Relaxed structures from a DFT study of perovskite SrTiO3 with 1 W for Ti and 1 Sr vacancy in 4 formula units; lowest arrangement found, stress-free

They can include metastable forms, forms that only their symmetry keeps from distorting, and reference structures, such as a clean host or a free molecule. Many lattices were held, and may come from another functional. Learned potentials proposed many of the starting structures, and made any amorphous part.

A crystal, started in the perovskite structure (12 O, 3 Sr, 3 Ti and 1 W atoms), relaxed in PBEsol with the lattice free:
19
Lattice="3.8516 3.8707 -0.0062 3.8493 -3.8683 0.0065 -0.0005 0.0128 -7.862" pbc="T T T"
O 5.767 -1.887 -7.791
O 5.753 1.929 -7.822
O 3.86 -1.604 -5.878
O 1.665 0.05 -5.871
O 3.799 1.659 -5.865
W 1.906 1.878 -5.893
O 5.973 -0.017 -5.792
Ti 5.789 1.848 -5.831
O 5.741 -1.951 -3.963
O 1.918 -1.883 -3.989
Sr 3.842 -0.023 -3.775
Sr 3.843 3.843 -3.687
O 3.843 -1.909 -2.008
O 1.977 0.018 -1.978
O 5.695 0.002 -2.029
O 3.826 1.923 -2.034
Ti 1.92 1.907 -1.853
Ti 5.768 1.906 -1.77
Sr 3.844 -0.03 -0.053

A crystal, started in the perovskite structure (12 O, 3 Sr, 3 Ti and 1 W atoms), relaxed in r2SCAN+rVV10 with the lattice free:
19
Lattice="3.8551 3.8739 -0.0061 3.8537 -3.8725 0.0067 -0.0007 0.0129 -7.868" pbc="T T T"
O 5.773 -1.895 -7.792
O 5.757 1.935 -7.825
O 3.866 -1.624 -5.878
O 1.682 0.053 -5.871
O 3.799 1.677 -5.863
W 1.91 1.88 -5.901
O 5.961 -0.019 -5.804
Ti 5.798 1.851 -5.839
O 1.92 -1.893 -3.996
O 5.747 -1.949 -3.97
Sr 3.847 -0.021 -3.784
Sr 3.845 3.846 -3.704
O 3.847 -1.909 -2.003
O 1.975 0.018 -1.982
O 5.703 0.001 -2.022
O 3.829 1.92 -2.029
Ti 1.922 1.908 -1.854
Ti 5.775 1.908 -1.77
Sr 3.85 -0.028 -0.051

A crystal, started in the perovskite structure (12 O, 3 Sr, 3 Ti and 1 W atoms), relaxed in LDA with the lattice free:
19
Lattice="3.8182 3.8277 -0.003 3.8181 -3.8276 0.0031 -0.0002 0.0061 -7.7913" pbc="T T T"
O 5.718 -1.89 -7.726
O 5.708 1.901 -7.742
O 3.826 -1.578 -5.821
O 1.637 0.033 -5.794
O 3.776 1.598 -5.81
W 1.888 1.875 -5.84
Ti 5.725 1.857 -5.783
O 5.955 -0.032 -5.741
O 1.901 -1.887 -3.94
O 5.701 -1.935 -3.917
Sr 3.805 -0.018 -3.745
Sr 3.807 3.807 -3.659
O 3.813 -1.906 -1.997
O 1.97 0.003 -1.971
O 5.643 -0.01 -2.007
O 3.797 1.894 -2.013
Ti 1.896 1.899 -1.847
Ti 5.713 1.898 -1.765
Sr 3.805 -0.019 -0.061
